Relaxed structures from a DFT study of the reaction O-Mg(C5H5)* + NH3 → O-Mg(NH2)* + CpH (co-reactant's ligand exchange; following O-H* + MgCp2 → O-Mg(C5H5)* + CpH; the grafted Mg is bonded to one O and one OH of the surface) on α-cristobalite SiO2(101) with 4.9 single silanols per nm²

They can include metastable forms and reference structures, such as a clean host or a free molecule. Learned potentials proposed many of the starting structures, and made any amorphous part.

A slab (C5H23MgNO64Si32), relaxed in r2SCAN+rVV10 with the first 40 atoms held:
126
Lattice="12.8567 0 0 -2.0524 12.6918 0 0 0 25" pbc="T T F"
H 7.08 2.814 6
H 3.353 5.987 6
H -0.375 9.16 6
H 8.755 12.333 6
H 1.73 0.184 6.474
H 10.859 3.357 6.474
H 7.132 6.53 6.474
H 3.405 9.703 6.474
O 5.86 1.102 7.332
O 2.133 4.275 7.332
O 11.262 7.448 7.332
O 7.535 10.621 7.332
Si 6.589 2.542 7.355
Si 2.862 5.715 7.355
Si -0.866 8.888 7.355
Si 8.264 12.061 7.355
Si 2.254 0.294 7.843
O 9.266 0.518 7.774
Si 11.383 3.467 7.843
O 5.539 3.691 7.774
Si 7.656 6.64 7.843
O 1.812 6.864 7.774
Si 3.929 9.813 7.843
O 10.942 10.037 7.774
O 0 2.816 7.898
O 9.129 5.989 7.898
O 5.402 9.162 7.898
O 1.675 12.335 7.898
Si 5.232 0.017 8.345
O 2.383 1.84 8.29
Si 1.505 3.19 8.345
O 11.512 5.013 8.29
Si 10.634 6.363 8.345
O 7.785 8.186 8.29
Si 6.907 9.536 8.345
O 4.058 11.358 8.29
O 7.806 2.577 8.414
O 4.078 5.75 8.414
O 0.351 8.923 8.414
O 9.48 12.096 8.414
Si 9.106 1.72 8.851
O 10.407 2.676 8.864
Si 5.376 4.888 8.853
O 6.677 5.847 8.865
Si 1.651 8.068 8.857
O 2.958 9.017 8.863
Si 10.781 11.237 8.856
O -0.777 12.197 8.862
O 5.266 0.674 9.81
O 1.525 3.841 9.819
O 10.653 7.003 9.825
O 6.892 10.177 9.829
O 5.182 4.285 10.34
O 8.926 1.149 10.356
O 1.466 7.526 10.371
O 10.592 10.667 10.356
Si 4.558 0.408 11.23
O 0.045 2.204 11.238
O 9.152 5.382 11.245
O 1.753 11.676 11.188
Si 0.85 3.61 11.26
Si 9.968 6.783 11.263
O 5.475 8.528 11.303
Si 6.247 9.951 11.287
O 3.534 1.621 11.533
O -0.149 4.835 11.588
O 8.972 8.01 11.588
O 5.221 11.153 11.644
Si 9.403 1.392 11.884
Si 5.635 4.49 11.881
Si 1.913 7.76 11.912
Si 11.088 10.89 11.887
O 7.118 3.91 12.147
O -0.303 10.292 12.135
O 10.862 0.779 12.169
O 9.512 2.961 12.241
O 5.735 6.062 12.226
O 3.378 7.129 12.188
O -1.675 12.465 12.24
O 5.735 0.475 12.348
O 2.033 9.306 12.336
Si 12.416 1.151 12.38
O 2.011 3.614 12.387
Si 8.657 4.324 12.374
O 11.121 6.784 12.4
Si 4.94 7.451 12.394
O 7.431 10.002 12.387
Si 1.238 10.738 12.441
Si 3.31 2.703 12.717
Si -0.398 5.941 12.746
Si 8.749 9.132 12.738
Si 5.006 12.337 12.719
O 8.338 0.62 12.839
O 4.592 3.691 12.83
O 10.025 10.115 12.841
O 0.854 6.962 12.852
O -0.189 1.83 13.841
O 8.881 4.993 13.844
O 1.529 11.492 13.797
O 5.194 8.043 13.893
O 2.947 1.915 14.092
O 8.373 8.403 14.149
H 3.225 0.985 14.153
H 0.727 1.787 14.155
H 9.787 4.956 14.18
O -0.731 5.201 14.159
H 6.118 8.179 14.151
O 4.719 11.656 14.201
H -0.362 4.322 14.3
H 8.761 7.539 14.324
H 3.732 8.842 14.916
H 5.243 12.005 14.935
H 2.104 8.848 14.955
Mg 2.813 11.394 15.232
N 2.927 9.261 15.385
H 5.213 1.744 15.813
H 2.946 8.941 16.347
C 5.099 0.823 16.368
H 2.887 0.603 16.507
C 3.872 0.226 16.741
C 6.144 0.032 16.908
H 7.202 0.265 16.869
C 2.106 11.752 17.492
C 3.512 11.634 17.595
H 1.376 11.089 17.933
H 4.05 10.864 18.13

A slab (C5H23MgNO64Si32), relaxed in r2SCAN+rVV10 with the first 40 atoms held:
126
Lattice="12.8567 0 0 -2.0524 12.6918 0 0 0 25" pbc="T T F"
H 7.08 2.814 6
H 3.353 5.987 6
H -0.375 9.16 6
H 8.755 12.333 6
H 1.73 0.184 6.474
H 10.859 3.357 6.474
H 7.132 6.53 6.474
H 3.405 9.703 6.474
O 5.86 1.102 7.332
O 2.133 4.275 7.332
O 11.262 7.448 7.332
O 7.535 10.621 7.332
Si 6.589 2.542 7.355
Si 2.862 5.715 7.355
Si -0.866 8.888 7.355
Si 8.264 12.061 7.355
Si 2.254 0.294 7.843
O 9.266 0.518 7.774
Si 11.383 3.467 7.843
O 5.539 3.691 7.774
Si 7.656 6.64 7.843
O 1.812 6.864 7.774
Si 3.929 9.813 7.843
O 10.942 10.037 7.774
O 0 2.816 7.898
O 9.129 5.989 7.898
O 5.402 9.162 7.898
O 1.675 12.335 7.898
Si 5.232 0.017 8.345
O 2.383 1.84 8.29
Si 1.505 3.19 8.345
O 11.512 5.013 8.29
Si 10.634 6.363 8.345
O 7.785 8.186 8.29
Si 6.907 9.536 8.345
O 4.058 11.358 8.29
O 7.806 2.577 8.414
O 4.078 5.75 8.414
O 0.351 8.923 8.414
O 9.48 12.096 8.414
Si 9.103 1.719 8.851
O 10.407 2.674 8.866
Si 5.376 4.891 8.858
O 6.68 5.845 8.866
Si 1.651 8.07 8.864
O 2.96 9.016 8.861
Si 10.779 11.238 8.854
O -0.777 12.196 8.863
O 5.291 0.664 9.813
O 1.518 3.821 9.83
O 10.639 6.992 9.83
O 6.934 10.173 9.824
O 8.897 1.145 10.351
O 5.177 4.325 10.362
O 1.462 7.559 10.387
O 10.571 10.674 10.352
Si 4.551 0.394 11.215
O -0.009 2.208 11.243
O 5.48 8.486 11.229
O 1.725 11.675 11.15
Si 0.83 3.596 11.267
O 9.158 5.352 11.261
Si 9.957 6.765 11.269
Si 6.247 9.912 11.25
O 3.537 1.623 11.482
O -0.142 4.841 11.598
O 8.948 7.984 11.596
O 5.207 11.114 11.56
Si 9.348 1.355 11.891
Si 5.604 4.513 11.914
Si 1.892 7.806 11.938
Si 11.05 10.895 11.886
O -0.339 10.304 12.131
O 10.815 0.753 12.16
O 7.087 3.939 12.187
O 3.362 7.189 12.206
O 9.445 2.918 12.278
O 5.68 6.073 12.32
O -1.713 12.469 12.251
O 5.711 0.437 12.363
Si 12.361 1.147 12.377
O 1.981 3.554 12.407
Si 8.639 4.311 12.399
O 11.11 6.783 12.403
Si 4.924 7.497 12.4
O 2 9.354 12.361
O 7.391 9.967 12.393
Si 1.192 10.774 12.428
Si 3.301 2.662 12.699
Si 8.723 9.112 12.741
Si 4.969 12.249 12.679
O 8.29 0.545 12.825
O 4.565 3.672 12.838
Si -0.402 5.951 12.752
O 9.986 10.113 12.831
O 0.837 6.981 12.856
O 1.452 11.623 13.743
O -0.267 1.828 13.844
O 5.225 8.223 13.832
H 3.13 0.812 13.934
O 8.887 4.982 13.865
O 3.031 1.786 14.047
H 6.139 8.159 14.145
O 4.624 11.478 14.104
H 0.624 1.729 14.204
H 9.802 4.965 14.177
O -0.744 5.203 14.159
O 8.365 8.392 14.16
H 5.02 10.602 14.227
H -0.373 4.325 14.296
H 8.774 7.54 14.346
H 5.348 1.381 14.901
H 2.749 8.336 15.175
Mg 2.732 11.395 15.187
N 5.197 0.767 15.696
C 2.706 9.136 15.899
H 0.522 9.525 16.101
H 4.46 1.207 16.237
H 6.036 0.793 16.266
H 4.855 9.448 16.407
C 1.535 9.751 16.401
C 3.821 9.732 16.543
C 1.924 10.734 17.342
C 3.338 10.718 17.433
H 1.257 11.362 17.916
H 3.94 11.328 18.093

A slab (C5H23MgNO64Si32), relaxed in r2SCAN+rVV10 with the first 40 atoms held:
126
Lattice="12.8567 0 0 -2.0524 12.6918 0 0 0 25" pbc="T T F"
H 7.08 2.814 6
H 3.353 5.987 6
H -0.375 9.16 6
H 8.755 12.333 6
H 1.73 0.184 6.474
H 10.859 3.357 6.474
H 7.132 6.53 6.474
H 3.405 9.703 6.474
O 5.86 1.102 7.332
O 2.133 4.275 7.332
O 11.262 7.448 7.332
O 7.535 10.621 7.332
Si 6.589 2.542 7.355
Si 2.862 5.715 7.355
Si -0.866 8.888 7.355
Si 8.264 12.061 7.355
Si 2.254 0.294 7.843
O 9.266 0.518 7.774
Si 11.383 3.467 7.843
O 5.539 3.691 7.774
Si 7.656 6.64 7.843
O 1.812 6.864 7.774
Si 3.929 9.813 7.843
O 10.942 10.037 7.774
O 0 2.816 7.898
O 9.129 5.989 7.898
O 5.402 9.162 7.898
O 1.675 12.335 7.898
Si 5.232 0.017 8.345
O 2.383 1.84 8.29
Si 1.505 3.19 8.345
O 11.512 5.013 8.29
Si 10.634 6.363 8.345
O 7.785 8.186 8.29
Si 6.907 9.536 8.345
O 4.058 11.358 8.29
O 7.806 2.577 8.414
O 4.078 5.75 8.414
O 0.351 8.923 8.414
O 9.48 12.096 8.414
Si 9.106 1.72 8.85
O 10.406 2.677 8.864
Si 5.377 4.889 8.855
O 6.678 5.848 8.864
Si 1.65 8.068 8.857
O 2.958 9.015 8.863
Si 10.782 11.238 8.852
O -0.778 12.199 8.862
O 5.276 0.682 9.805
O 1.523 3.826 9.829
O 10.637 7.004 9.827
O 6.901 10.17 9.831
O 8.932 1.136 10.349
O 5.188 4.3 10.348
O 10.604 10.658 10.349
O 1.443 7.522 10.363
Si 4.56 0.418 11.22
O 1.744 11.69 11.165
O 0.011 2.218 11.256
Si 0.848 3.607 11.274
O 9.151 5.38 11.259
Si 9.964 6.78 11.271
O 5.475 8.536 11.317
Si 6.239 9.962 11.285
O 3.535 1.632 11.511
O -0.134 4.845 11.603
O 8.965 8.005 11.618
O 5.227 11.176 11.617
Si 9.393 1.377 11.882
Si 5.634 4.505 11.893
Si 1.916 7.757 11.898
Si -1.751 10.898 11.874
O 3.374 7.104 12.128
O -0.29 10.3 12.144
O 10.85 0.757 12.19
O 9.506 2.948 12.226
O 7.113 3.916 12.163
O -1.664 12.474 12.213
O 5.724 0.485 12.349
O 5.738 6.075 12.252
O 2.062 9.31 12.29
Si 12.404 1.145 12.383
O 1.996 3.576 12.415
Si 8.657 4.313 12.383
O 11.121 6.792 12.401
Si 4.918 7.458 12.401
O 7.43 10.021 12.388
Si 1.261 10.731 12.413
Si 3.322 2.689 12.719
Si 8.753 9.158 12.73
Si 4.984 12.331 12.732
O 8.333 0.606 12.837
O 4.582 3.703 12.828
Si -0.392 5.96 12.751
O 10.03 10.139 12.831
O 0.856 6.978 12.85
O 1.605 11.47 13.77
O -0.202 1.778 13.865
O 8.901 4.959 13.859
O 5.101 8.064 13.899
H 3.248 0.912 14.071
O 3.019 1.858 14.087
H 0.715 1.745 14.171
H 9.818 4.943 14.168
O -0.745 5.236 14.168
H 6.007 8.098 14.225
O 8.389 8.504 14.188
O 4.707 11.66 14.196
H -0.294 4.411 14.374
H 8.85 7.7 14.447
H 5.611 11.414 14.722
H 7.613 11.803 14.872
Mg 2.972 11.016 15.028
H 7.31 10.238 15.219
N 6.956 11.184 15.337
H 2.682 8.14 15.954
H 6.975 11.402 16.326
C 2.779 9.125 16.386
H 4.983 9.335 16.606
H 0.668 9.81 16.576
C 3.999 9.762 16.73
C 1.721 10 16.728
C 3.694 11.034 17.27
C 2.282 11.185 17.262
H 4.401 11.76 17.645
H 1.734 12.042 17.624

A slab (C5H23MgNO64Si32), relaxed in r2SCAN+rVV10 with the first 40 atoms held:
126
Lattice="12.8567 0 0 -2.0524 12.6918 0 0 0 25" pbc="T T F"
H 7.08 2.814 6
H 3.353 5.987 6
H -0.375 9.16 6
H 8.755 12.333 6
H 1.73 0.184 6.474
H 10.859 3.357 6.474
H 7.132 6.53 6.474
H 3.405 9.703 6.474
O 5.86 1.102 7.332
O 2.133 4.275 7.332
O 11.262 7.448 7.332
O 7.535 10.621 7.332
Si 6.589 2.542 7.355
Si 2.862 5.715 7.355
Si -0.866 8.888 7.355
Si 8.264 12.061 7.355
Si 2.254 0.294 7.843
O 9.266 0.518 7.774
Si 11.383 3.467 7.843
O 5.539 3.691 7.774
Si 7.656 6.64 7.843
O 1.812 6.864 7.774
Si 3.929 9.813 7.843
O 10.942 10.037 7.774
O 0 2.816 7.898
O 9.129 5.989 7.898
O 5.402 9.162 7.898
O 1.675 12.335 7.898
Si 5.232 0.017 8.345
O 2.383 1.84 8.29
Si 1.505 3.19 8.345
O 11.512 5.013 8.29
Si 10.634 6.363 8.345
O 7.785 8.186 8.29
Si 6.907 9.536 8.345
O 4.058 11.358 8.29
O 7.806 2.577 8.414
O 4.078 5.75 8.414
O 0.351 8.923 8.414
O 9.48 12.096 8.414
Si 9.106 1.72 8.851
O 10.407 2.676 8.865
Si 5.376 4.888 8.853
O 6.677 5.847 8.865
Si 1.651 8.068 8.857
O 2.958 9.016 8.863
Si 10.781 11.237 8.856
O -0.777 12.197 8.862
O 5.267 0.675 9.809
O 1.526 3.84 9.819
O 10.655 7.002 9.825
O 6.891 10.177 9.829
O 5.182 4.286 10.341
O 8.926 1.15 10.356
O 1.466 7.526 10.37
O 10.59 10.667 10.355
Si 4.559 0.408 11.23
O 0.046 2.203 11.239
O 9.153 5.381 11.243
O 1.755 11.675 11.189
Si 0.851 3.609 11.26
Si 9.97 6.781 11.263
O 5.478 8.526 11.303
Si 6.249 9.95 11.288
O 3.535 1.62 11.532
O -0.148 4.834 11.589
O 8.972 8.008 11.586
O 5.22 11.149 11.649
Si 9.403 1.392 11.885
Si 5.636 4.489 11.882
Si 1.913 7.76 11.912
Si 11.088 10.889 11.886
O 7.118 3.909 12.146
O -0.302 10.29 12.132
O 10.861 0.779 12.17
O 9.512 2.961 12.244
O 5.735 6.061 12.229
O 3.378 7.128 12.186
O -1.675 12.463 12.24
O 5.737 0.476 12.347
O 2.034 9.306 12.336
Si 12.416 1.15 12.38
O 2.011 3.612 12.388
Si 8.657 4.324 12.374
O 11.121 6.782 12.401
Si 4.94 7.45 12.394
O 7.433 10.001 12.386
Si 1.238 10.737 12.44
Si 3.311 2.701 12.718
Si -0.397 5.941 12.746
Si 8.75 9.129 12.738
Si 5.007 12.336 12.721
O 8.338 0.62 12.84
O 4.593 3.69 12.83
O 10.026 10.112 12.841
O 0.854 6.962 12.853
O -0.187 1.828 13.842
O 8.881 4.997 13.843
O 1.526 11.491 13.797
O 5.191 8.043 13.893
O 2.95 1.912 14.093
O 8.375 8.396 14.147
H 3.226 0.981 14.151
H 0.729 1.785 14.154
H 9.787 4.961 14.178
O -0.729 5.201 14.16
H 6.114 8.185 14.151
O 4.72 11.655 14.203
H -0.36 4.321 14.299
H 8.749 7.524 14.309
H 3.729 8.836 14.909
H 5.193 12.051 14.949
H 2.101 8.836 14.954
Mg 2.814 11.383 15.225
N 2.923 9.251 15.382
H 5.211 1.746 15.805
H 2.948 8.929 16.343
C 5.11 0.825 16.361
H 2.901 0.588 16.521
C 3.891 0.218 16.744
H 7.222 0.285 16.844
C 6.166 0.041 16.889
C 2.142 11.746 17.492
C 3.549 11.637 17.579
H 1.422 11.078 17.941
H 4.098 10.871 18.109

A slab (C5H20MgO64Si32), relaxed in r2SCAN+rVV10 with the first 40 atoms held:
122
Lattice="12.8567 0 0 -2.0524 12.6918 0 0 0 25" pbc="T T F"
H 7.08 2.814 6
H 3.353 5.987 6
H -0.375 9.16 6
H 8.755 12.333 6
H 1.73 0.184 6.474
H 10.859 3.357 6.474
H 7.132 6.53 6.474
H 3.405 9.703 6.474
O 5.86 1.102 7.332
O 2.133 4.275 7.332
O 11.262 7.448 7.332
O 7.535 10.621 7.332
Si 6.589 2.542 7.355
Si 2.862 5.715 7.355
Si -0.866 8.888 7.355
Si 8.264 12.061 7.355
Si 2.254 0.294 7.843
O 9.266 0.518 7.774
Si 11.383 3.467 7.843
O 5.539 3.691 7.774
Si 7.656 6.64 7.843
O 1.812 6.864 7.774
Si 3.929 9.813 7.843
O 10.942 10.037 7.774
O 0 2.816 7.898
O 9.129 5.989 7.898
O 5.402 9.162 7.898
O 1.675 12.335 7.898
Si 5.232 0.017 8.345
O 2.383 1.84 8.29
Si 1.505 3.19 8.345
O 11.512 5.013 8.29
Si 10.634 6.363 8.345
O 7.785 8.186 8.29
Si 6.907 9.536 8.345
O 4.058 11.358 8.29
O 7.806 2.577 8.414
O 4.078 5.75 8.414
O 0.351 8.923 8.414
O 9.48 12.096 8.414
Si 9.106 1.72 8.851
O 10.408 2.674 8.865
Si 5.375 4.891 8.857
O 6.679 5.846 8.865
Si 1.646 8.067 8.853
O 2.958 9.011 8.865
Si 10.782 11.239 8.853
O -0.776 12.197 8.861
O 5.288 0.664 9.815
O 1.542 3.828 9.826
O 10.645 6.999 9.827
O 6.926 10.142 9.844
O 8.918 1.152 10.356
O 5.172 4.33 10.361
O 1.398 7.518 10.35
O 10.598 10.671 10.35
Si 4.583 0.36 11.227
O 0.063 2.165 11.214
O 9.191 5.339 11.248
O 1.792 11.62 11.155
Si 0.873 3.568 11.265
Si 9.987 6.753 11.275
O 5.512 8.473 11.309
Si 6.304 9.886 11.308
O 3.549 1.556 11.545
O -0.13 4.781 11.611
O 8.979 7.962 11.632
O 5.274 11.094 11.646
Si 9.41 1.366 11.884
Si 5.629 4.487 11.908
Si 1.901 7.702 11.877
Si -1.748 10.881 11.876
O 3.364 7.028 12.016
O 10.874 0.751 12.135
O 7.118 3.905 12.124
O -0.28 10.268 12.098
O 9.5 2.926 12.28
O 2.063 9.246 12.315
O -1.64 12.452 12.25
O 5.752 0.407 12.359
Si 12.425 1.127 12.362
O 2.024 3.534 12.403
Si 8.657 4.302 12.38
O 5.704 6.039 12.362
O 11.155 6.749 12.39
Si 4.883 7.43 12.374
O 7.462 9.923 12.432
Si 1.265 10.674 12.393
Si 3.335 2.638 12.731
Si 5.034 12.282 12.703
O 8.362 0.56 12.835
O 4.603 3.641 12.833
Si -0.381 5.897 12.76
Si 8.813 9.089 12.792
O 10.051 10.123 12.831
O 0.88 6.907 12.853
O -0.212 1.824 13.821
O 8.829 4.989 13.846
O 5.016 8.193 13.807
O 1.587 11.425 13.754
H 3.218 0.874 14.082
O 3.031 1.827 14.11
H 0.685 1.756 14.178
H 9.731 5.05 14.188
O -0.714 5.166 14.175
O 4.694 11.607 14.192
H -0.416 4.255 14.282
H 8.416 7.49 14.297
O 8.695 8.41 14.254
H 4.651 7.778 14.591
H 5.424 11.142 14.62
Mg 2.901 10.941 15.027
H 2.734 8.019 15.955
C 2.838 9.017 16.361
H 5.052 9.308 16.534
H 0.713 9.619 16.633
C 4.05 9.694 16.666
C 1.761 9.851 16.744
C 3.716 10.951 17.226
C 2.301 11.05 17.269
H 4.415 11.694 17.581
H 1.735 11.882 17.661

A slab (C5H20MgO64Si32), relaxed in r2SCAN+rVV10 with the first 40 atoms held:
122
Lattice="12.8567 0 0 -2.0524 12.6918 0 0 0 25" pbc="T T F"
H 7.08 2.814 6
H 3.353 5.987 6
H -0.375 9.16 6
H 8.755 12.333 6
H 1.73 0.184 6.474
H 10.859 3.357 6.474
H 7.132 6.53 6.474
H 3.405 9.703 6.474
O 5.86 1.102 7.332
O 2.133 4.275 7.332
O 11.262 7.448 7.332
O 7.535 10.621 7.332
Si 6.589 2.542 7.355
Si 2.862 5.715 7.355
Si -0.866 8.888 7.355
Si 8.264 12.061 7.355
Si 2.254 0.294 7.843
O 9.266 0.518 7.774
Si 11.383 3.467 7.843
O 5.539 3.691 7.774
Si 7.656 6.64 7.843
O 1.812 6.864 7.774
Si 3.929 9.813 7.843
O 10.942 10.037 7.774
O 0 2.816 7.898
O 9.129 5.989 7.898
O 5.402 9.162 7.898
O 1.675 12.335 7.898
Si 5.232 0.017 8.345
O 2.383 1.84 8.29
Si 1.505 3.19 8.345
O 11.512 5.013 8.29
Si 10.634 6.363 8.345
O 7.785 8.186 8.29
Si 6.907 9.536 8.345
O 4.058 11.358 8.29
O 7.806 2.577 8.414
O 4.078 5.75 8.414
O 0.351 8.923 8.414
O 9.48 12.096 8.414
Si 9.106 1.72 8.85
O 10.407 2.675 8.865
Si 5.376 4.89 8.855
O 6.678 5.847 8.864
Si 1.65 8.068 8.859
O 2.957 9.017 8.862
Si 10.781 11.238 8.854
O -0.777 12.196 8.862
O 5.275 0.674 9.809
O 1.526 3.827 9.828
O 10.647 7.002 9.825
O 6.902 10.17 9.832
O 5.185 4.302 10.349
O 8.92 1.145 10.352
O 1.454 7.528 10.37
O 10.586 10.666 10.352
Si 4.546 0.404 11.216
O 0.033 2.197 11.246
O 9.152 5.372 11.243
O 1.735 11.674 11.16
Si 0.851 3.596 11.271
Si 9.964 6.776 11.263
O 5.47 8.516 11.292
Si 6.249 9.933 11.285
O 3.527 1.618 11.514
O -0.142 4.826 11.601
O 8.963 8 11.592
O 5.229 11.145 11.632
Si 9.397 1.383 11.88
Si 5.631 4.501 11.895
Si 1.91 7.754 11.912
Si 11.079 10.884 11.884
O -0.311 10.284 12.127
O 10.853 0.763 12.164
O 9.501 2.949 12.243
O 7.113 3.916 12.157
O 3.373 7.117 12.159
O -1.677 12.457 12.243
O 5.713 0.457 12.349
O 5.727 6.067 12.266
O 2.041 9.309 12.317
Si 12.405 1.14 12.382
O 2.002 3.576 12.41
Si 8.655 4.32 12.378
O 11.117 6.779 12.396
Si 4.924 7.46 12.407
O 7.419 9.986 12.401
Si 1.231 10.725 12.407
Si 3.319 2.682 12.721
Si -0.4 5.942 12.748
Si 8.745 9.119 12.745
Si 4.995 12.335 12.693
O 8.33 0.602 12.83
O 4.586 3.685 12.827
O 0.849 6.961 12.848
O 10.015 10.112 12.836
O 8.894 4.989 13.845
O 1.545 11.493 13.759
O -0.214 1.807 13.851
O 5.147 8.098 13.886
H 3.198 0.89 14.043
O 3.021 1.847 14.087
H 0.69 1.748 14.189
H 9.804 4.955 14.172
O -0.75 5.21 14.162
H 6.062 8.138 14.194
O 8.391 8.4 14.164
O 4.645 11.684 14.187
H -0.342 4.356 14.338
H 8.785 7.54 14.343
H 5.382 11.359 14.717
Mg 2.845 11.134 15.09
H 4.127 8.701 16.411
H 1.448 8.845 16.473
C 2.13 9.646 16.716
C 3.547 9.571 16.682
C 4.059 10.829 17.085
C 1.77 10.949 17.136
H 5.103 11.084 17.206
H 0.763 11.319 17.262
C 2.961 11.687 17.354
H 5.075 0.014 17.709

A slab (H17MgNO64Si32), relaxed in r2SCAN+rVV10 with the first 40 atoms held:
115
Lattice="12.8567 0 0 -2.0524 12.6918 0 0 0 25" pbc="T T F"
H 7.08 2.814 6
H 3.353 5.987 6
H -0.375 9.16 6
H 8.755 12.333 6
H 1.73 0.184 6.474
H 10.859 3.357 6.474
H 7.132 6.53 6.474
H 3.405 9.703 6.474
O 5.86 1.102 7.332
O 2.133 4.275 7.332
O 11.262 7.448 7.332
O 7.535 10.621 7.332
Si 6.589 2.542 7.355
Si 2.862 5.715 7.355
Si -0.866 8.888 7.355
Si 8.264 12.061 7.355
Si 2.254 0.294 7.843
O 9.266 0.518 7.774
Si 11.383 3.467 7.843
O 5.539 3.691 7.774
Si 7.656 6.64 7.843
O 1.812 6.864 7.774
Si 3.929 9.813 7.843
O 10.942 10.037 7.774
O 0 2.816 7.898
O 9.129 5.989 7.898
O 5.402 9.162 7.898
O 1.675 12.335 7.898
Si 5.232 0.017 8.345
O 2.383 1.84 8.29
Si 1.505 3.19 8.345
O 11.512 5.013 8.29
Si 10.634 6.363 8.345
O 7.785 8.186 8.29
Si 6.907 9.536 8.345
O 4.058 11.358 8.29
O 7.806 2.577 8.414
O 4.078 5.75 8.414
O 0.351 8.923 8.414
O 9.48 12.096 8.414
Si 9.107 1.721 8.847
O 10.408 2.676 8.865
Si 5.377 4.891 8.857
O 6.679 5.847 8.864
Si 1.648 8.067 8.855
O 2.956 9.015 8.864
Si 10.781 11.237 8.855
O -0.776 12.196 8.862
O 5.269 0.652 9.823
O 1.531 3.834 9.823
O 10.649 7.006 9.823
O 6.913 10.162 9.835
O 8.926 1.144 10.348
O 5.189 4.318 10.358
O 1.426 7.514 10.356
O 10.59 10.668 10.354
Si 4.56 0.39 11.243
O 0.07 2.176 11.232
O 9.157 5.375 11.238
O 1.741 11.665 11.219
Si 0.861 3.591 11.265
Si 9.969 6.777 11.263
O 5.473 8.513 11.292
Si 6.261 9.924 11.287
O 3.549 1.61 11.548
O -0.154 4.8 11.6
O 8.971 8 11.598
O 5.25 11.148 11.625
Si 9.418 1.388 11.87
Si 5.644 4.514 11.903
Si 1.906 7.719 11.89
Si 11.084 10.875 11.886
O 10.875 0.766 12.144
O 3.373 7.075 12.082
O -0.311 10.256 12.126
O 9.519 2.954 12.23
O 7.124 3.92 12.155
O 5.741 6.077 12.295
O 2.046 9.269 12.307
O -1.658 12.447 12.253
O 5.729 0.435 12.376
Si 12.428 1.133 12.375
O 2.017 3.589 12.398
Si 8.668 4.321 12.375
O 11.127 6.773 12.392
Si 4.904 7.455 12.394
O 7.421 9.972 12.413
Si 1.229 10.678 12.432
Si 3.33 2.699 12.729
Si -0.402 5.92 12.747
Si 5.032 12.33 12.696
O 8.355 0.611 12.823
O 4.601 3.696 12.835
O 0.86 6.924 12.841
Si 8.752 9.112 12.759
O 10.016 10.114 12.838
O -0.203 1.817 13.837
O 8.911 4.983 13.843
O 1.53 11.38 13.824
O 5.018 8.12 13.871
H 3.199 0.947 14.109
O 3.007 1.898 14.112
H 0.7 1.77 14.181
H 9.821 4.949 14.169
O -0.76 5.192 14.16
O 8.42 8.398 14.18
O 4.715 11.671 14.189
H -0.363 4.332 14.334
H 5.881 8.117 14.3
H 8.812 7.538 14.359
H 5.439 11.276 14.69
Mg 2.937 11.088 15.04
N 3.507 10.707 16.809
H 4.201 11.244 17.311
H 3.071 10.112 17.498

A slab (H17MgNO64Si32), relaxed in r2SCAN+rVV10 with the first 40 atoms held:
115
Lattice="12.8567 0 0 -2.0524 12.6918 0 0 0 25" pbc="T T F"
H 7.08 2.814 6
H 3.353 5.987 6
H -0.375 9.16 6
H 8.755 12.333 6
H 1.73 0.184 6.474
H 10.859 3.357 6.474
H 7.132 6.53 6.474
H 3.405 9.703 6.474
O 5.86 1.102 7.332
O 2.133 4.275 7.332
O 11.262 7.448 7.332
O 7.535 10.621 7.332
Si 6.589 2.542 7.355
Si 2.862 5.715 7.355
Si -0.866 8.888 7.355
Si 8.264 12.061 7.355
Si 2.254 0.294 7.843
O 9.266 0.518 7.774
Si 11.383 3.467 7.843
O 5.539 3.691 7.774
Si 7.656 6.64 7.843
O 1.812 6.864 7.774
Si 3.929 9.813 7.843
O 10.942 10.037 7.774
O 0 2.816 7.898
O 9.129 5.989 7.898
O 5.402 9.162 7.898
O 1.675 12.335 7.898
Si 5.232 0.017 8.345
O 2.383 1.84 8.29
Si 1.505 3.19 8.345
O 11.512 5.013 8.29
Si 10.634 6.363 8.345
O 7.785 8.186 8.29
Si 6.907 9.536 8.345
O 4.058 11.358 8.29
O 7.806 2.577 8.414
O 4.078 5.75 8.414
O 0.351 8.923 8.414
O 9.48 12.096 8.414
Si 1.639 8.063 8.838
Si 9.107 1.721 8.85
O 10.409 2.674 8.866
Si 5.377 4.899 8.869
O 6.687 5.841 8.86
O 2.951 9.009 8.869
Si 10.784 11.237 8.854
O -0.777 12.2 8.861
O 5.262 0.621 9.843
O 1.547 3.83 9.824
O 10.647 7.001 9.826
O 6.971 10.147 9.835
O 1.306 7.459 10.295
O 8.923 1.15 10.355
O 5.188 4.413 10.403
O 10.633 10.661 10.356
O 0.101 2.132 11.201
O 5.533 8.423 11.211
O 1.725 11.639 11.245
Si 4.59 0.342 11.282
Si 0.878 3.552 11.257
O 9.241 5.324 11.271
Si 10.009 6.751 11.282
Si 6.295 9.838 11.265
O 3.614 1.576 11.636
O -0.159 4.737 11.607
O 8.989 7.948 11.644
O 5.259 11.061 11.556
O 3.384 6.939 11.784
Si 1.92 7.592 11.775
Si 9.408 1.352 11.885
Si -1.745 10.861 11.893
Si 5.627 4.611 11.959
O 10.887 0.766 12.134
O 7.11 4.002 12.17
O 2.095 9.153 12.194
O -0.29 10.227 12.179
O 9.45 2.905 12.308
O -1.634 12.431 12.268
O 5.769 0.32 12.41
Si 12.443 1.115 12.358
O 2.025 3.548 12.398
Si 8.665 4.316 12.41
O 11.195 6.764 12.384
Si 4.801 7.512 12.376
O 7.424 9.893 12.43
Si 1.276 10.582 12.42
O 5.687 6.138 12.484
Si -0.365 5.872 12.744
Si 5.071 12.2 12.68
O 8.384 0.497 12.818
Si 3.36 2.71 12.763
O 0.933 6.838 12.824
Si 8.79 9.08 12.791
O 10.02 10.125 12.828
O 4.606 3.727 12.861
O 4.587 8.384 13.677
O -0.187 1.828 13.812
O 1.823 11.025 13.835
O 8.884 4.994 13.875
H 0.722 1.788 14.144
Mg 3.368 9.825 14.09
O 4.867 11.362 14.116
O 3.015 1.984 14.185
H 9.799 5.074 14.177
O -0.698 5.156 14.171
H 3.434 1.131 14.35
H -0.43 4.234 14.259
H 8.342 7.515 14.31
O 8.68 8.415 14.262
H 5.688 10.914 14.368
N 2.833 9.089 16.025
H 3.115 8.115 16.07
H 1.823 9.127 16.123
H 3.221 9.548 16.84
